Relaxed point defects in HgBrI (Pmmn)

Each is one defect in a periodic cell, named by the atoms that it adds and removes. Nearby atoms may have rearranged, and its site needn't be the most stable one. Unless it was free, the lattice is the bulk crystal's, which may come from another functional.

One interstitial H atom (Br16HHg16I16, charge +1), loosely relaxed in r2SCAN+rVV10:
49
Lattice="8.5008 8.8283 0 8.5008 -8.8283 0 8.5008 0 -11.5627" pbc="T T T"
Br 15.958 -7.804 -10.522
Br 15.927 -3.314 -10.452
Br 20.2 -3.317 -10.452
Br 11.668 1.03 -10.523
Br 15.968 1.143 -10.502
Br 20.162 1.141 -10.5
Br 11.693 -3.346 -10.397
Br 15.934 5.479 -10.398
Hg 18.064 -3.295 -8.853
Hg 9.563 1.085 -8.877
Hg 13.809 1.118 -8.924
Hg 22.321 1.117 -8.921
Hg 13.838 -3.292 -8.793
Hg 18.065 1.148 -8.841
Hg 13.788 5.538 -8.793
Hg 18.063 5.511 -8.792
I 13.796 -5.549 -7.125
I 9.564 -1.089 -7.092
I 13.81 -1.051 -7.129
I 18.07 -1.081 -7.127
I 9.557 3.295 -7.147
I 13.822 3.277 -7.13
I 18.061 3.303 -7.058
I 13.83 7.776 -7.126
I 15.935 -3.295 -4.552
I 11.691 5.528 -4.548
I 7.426 -3.331 -4.362
I 11.697 -3.33 -4.363
I 7.49 1.016 -4.396
I 11.651 1.013 -4.399
I 11.67 -7.711 -4.334
I 15.955 1.118 -4.335
Hg 6.985 3.307 -2.974
Hg 12.14 3.302 -2.968
Hg 3.353 -1.156 -2.741
Hg 15.774 -1.154 -2.74
Hg 7.518 -5.511 -2.592
Hg 11.604 -5.511 -2.593
Hg 7.457 -1.173 -2.583
Hg 11.668 -1.174 -2.582
Br 9.562 3.646 -1.367
H 9.564 5.172 -1.329
Br 9.562 7.251 -1.243
Br 5.308 -1.113 -0.999
Br 13.816 -1.118 -0.998
Br 9.562 -1.022 -0.979
Br 5.299 3.381 -1.013
Br 13.828 3.382 -1.009
Br 9.561 -5.494 -0.924

One interstitial H atom (Br16HHg16I16, charge -1), loosely relaxed in r2SCAN+rVV10:
49
Lattice="8.5008 8.8283 0 8.5008 -8.8283 0 8.5008 0 -11.5627" pbc="T T T"
Br 11.19 1.163 -11.538
Br 15.867 -7.733 -10.722
Br 15.998 1.128 -10.389
Br 20.157 1.075 -10.424
Br 11.756 -3.439 -10.283
Br 20.225 -3.192 -10.318
Br 15.811 5.446 -10.314
Br 15.785 -3.108 -10.248
Hg 9.721 1.161 -9.384
Hg 13.723 0.957 -9.305
Hg 22.399 1.123 -8.954
Hg 17.985 5.564 -8.855
Hg 17.986 -3.255 -8.836
H 12.221 0.774 -8.777
Hg 18.139 1.134 -8.67
Hg 13.708 5.336 -8.527
Hg 13.667 -3.093 -8.445
I 9.749 -0.912 -7.363
I 9.674 3.172 -7.374
I 13.87 -5.608 -7.098
I 13.954 7.804 -7.131
I 18.232 -1.105 -7.011
I 18.137 3.376 -7.038
I 13.979 3.191 -6.907
I 14.082 -1.082 -6.709
I 7.47 -3.244 -4.479
I 16.04 -3.476 -4.427
I 11.72 1.073 -4.39
I 11.767 5.518 -4.399
I 11.742 -3.477 -4.337
I 7.511 1.062 -4.344
I 11.766 -7.717 -4.185
I 16.117 1.067 -4.218
Hg 11.558 -1.235 -2.775
Hg 7.272 -5.458 -2.704
Hg 15.782 -1.296 -2.685
Hg 11.559 3.294 -2.718
Hg 7.469 -1.193 -2.614
Hg 7.438 3.232 -2.581
Hg 3.063 -1.152 -2.527
Hg 11.493 -5.63 -2.313
Br 9.318 -4.7 -1.106
Br 13.698 -1.087 -1.104
Br 13.706 3.439 -1.075
Br 9.422 7.061 -1.113
Br 5.317 -1.18 -1.046
Br 9.574 -0.877 -1.021
Br 9.569 3.225 -0.963
Br 5.333 3.521 -0.994

One interstitial H atom (Br16HHg16I16, atomic moments summing to 0.7 μB), relaxed in r2SCAN+rVV10:
49
Lattice="8.5008 8.8283 0 8.5008 -8.8283 0 8.5008 0 -11.5627" pbc="T T T"
Br 11.567 1.373 -10.828
Br 15.698 -7.787 -10.615
Br 11.832 -3.274 -10.43
Br 15.988 -3.327 -10.448
Br 20.276 -3.234 -10.437
Br 19.994 1.136 -10.421
Br 15.974 5.536 -10.434
Br 15.616 1.128 -10.223
Hg 9.401 1.559 -9.37
Hg 18.108 -3.142 -8.87
Hg 22.085 0.974 -8.862
Hg 18.131 5.573 -8.914
Hg 17.804 1.197 -8.764
Hg 13.845 5.35 -8.769
Hg 13.897 -3.399 -8.749
Hg 13.36 0.757 -8.733
H 11.871 0.059 -8.108
I 9.963 -0.798 -7.448
I 9.534 3.349 -7.244
I 14.194 7.681 -7.164
I 13.794 -5.656 -7.101
I 18.42 -1 -7.106
I 13.797 3.211 -7.063
I 18.056 3.446 -7.089
I 14.355 -1.344 -6.919
I 15.998 -3.412 -4.36
I 7.419 -3.302 -4.434
I 11.667 -3.286 -4.414
I 7.499 1.061 -4.394
I 11.724 1.112 -4.385
I 15.983 1.067 -4.375
I 11.689 5.541 -4.393
I 11.717 -7.714 -4.337
Hg 7.36 -5.528 -2.697
Hg 7.409 -1.154 -2.652
Hg 15.904 -1.176 -2.667
Hg 11.61 -1.1 -2.656
Hg 11.629 3.331 -2.66
Hg 11.682 -5.483 -2.639
Hg 3.162 -1.108 -2.605
Hg 7.452 3.222 -2.614
Br 9.493 -5.331 -1.109
Br 13.767 -1.118 -1.077
Br 13.767 3.401 -1.062
Br 9.516 -1.06 -1.012
Br 5.308 -1.038 -1.021
Br 9.559 3.284 -0.983
Br 5.326 3.421 -1.049
Br 9.521 7.649 -1.032
